Relaxed surfaces of TaTi6Re2 (I4/mmm)

Miller indices refer to the conventional cell with roughly a = 3.1 Å, c = 30.1 Å. A slab's termination, or an adsorbate's site, needn't be the most stable one. Unless it was free, the lattice is the bulk crystal's, which may come from another functional.

A (001) slab with H added as an adsorbate (HRe8Ta4Ti24, net moment 4.7 μB), relaxed in r2SCAN with the first 20 atoms held:
37
Lattice="4.4313 4.3877 0 -4.4313 4.3877 0 0 0 28.2809" pbc="T T F"
Ti 0 0 6.26
Ti -2.216 2.194 6.26
Ti 2.216 2.194 6.26
Ti 0 4.388 6.26
Re 0 2.194 7.634
Re -2.216 4.388 7.634
Re 2.216 4.388 7.634
Re 0 6.582 7.634
Ti 0 0 9.203
Ti -2.216 2.194 9.203
Ti 2.216 2.194 9.203
Ti 0 4.388 9.203
Ta 0 2.194 11.052
Ta -2.216 4.388 11.052
Ta 2.216 4.388 11.052
Ta 0 6.582 11.052
Ti 0 0 12.928
Ti -2.216 2.194 12.928
Ti 2.216 2.194 12.928
Ti 0 4.388 12.928
Re 0.001 2.194 14.437
Re -2.215 4.388 14.437
Re 2.216 4.388 14.436
Re 0.001 6.582 14.437
Ti -2.214 2.198 15.899
Ti -4.426 4.388 15.901
Ti -0.002 4.388 15.9
Ti -2.214 6.577 15.899
Ti 0.003 2.194 17.829
Ti 2.217 4.388 17.834
Ti 0.003 6.581 17.829
Ti -2.215 4.388 17.858
Ti 2.218 2.229 19.521
Ti -4.426 4.388 19.531
Ti -0.002 4.388 19.533
Ti 2.218 6.546 19.521
H -2.213 4.388 19.821
